Relaxed point defects in CsLaCdSe3 (Cmcm)

Each is one defect in a periodic cell, named by the atoms that it adds and removes. Nearby atoms may have rearranged, and its site needn't be the most stable one. Unless it was free, the lattice is the bulk crystal's, which may come from another functional.

One Se vacancy (Cd10Cs10La10Se29), relaxed in r2SCAN+rVV10:
59
Lattice="0 0 11.5333 -11.0791 -7.8412 0 0 -15.6824 11.5333" pbc="T T T"
Cs -2.221 -3.794 2.841
Cd -8.861 -7.204 2.879
Se 0 -0.944 2.885
Se -4.465 -5.843 5.124
Se 0 -5.85 5.136
La -6.661 -7.848 5.775
La -2.277 -7.697 5.806
Se -8.867 -9.802 6.396
Se -4.385 -9.762 6.392
Se -2.212 -1.961 6.396
Cd 0 -8.797 8.112
Cd -6.665 -16.294 8.662
Se -4.417 -14.751 8.653
Se -8.828 -14.718 8.665
Cs -6.627 -11.876 8.662
Cs -2.249 -11.9 8.744
Cd -8.87 -8.493 8.654
Cd -4.415 -8.452 8.662
Se -6.662 -6.91 8.653
Se -2.251 -6.877 8.665
Cs 0 -4.083 8.673
Cs -4.452 -4.034 8.662
Se 0 -9.739 10.746
Se -6.653 -17.647 10.903
Se -8.859 -9.816 10.901
Se -4.426 -9.806 10.903
Se -2.22 -1.975 10.901
La -8.904 -15.687 11.486
La -4.449 -15.697 11.535
La -6.63 -7.856 11.535
La -2.175 -7.846 11.486
La 0 -0.032 11.527
Se -8.86 -21.588 12.149
Se -2.219 -13.747 12.149
Se -6.651 -13.736 12.174
Se -4.428 -5.895 12.174
Se 0 -5.861 12.177
Cs 0 -11.647 14.172
Cs -6.66 -19.471 14.391
Se -4.434 -16.626 14.427
Cd -6.66 -15.052 14.417
Cd -2.218 -15.045 14.413
Cs -8.858 -11.635 14.375
Cs -4.419 -11.63 14.391
Se -6.645 -8.785 14.427
Cd -4.419 -7.211 14.417
Cd 0 -7.182 14.419
Se -8.888 -16.612 14.472
Se -2.191 -8.771 14.472
Se -8.867 -21.552 16.656
Se -6.614 -13.684 16.658
Se -2.212 -13.711 16.656
La -4.418 -15.689 17.309
La 0 -15.677 17.298
La -8.802 -15.538 17.339
Se -6.694 -17.603 17.926
Cd -2.209 -16.334 20.187
Se 0 -14.741 20.185
Cs -8.83 -19.741 20.277
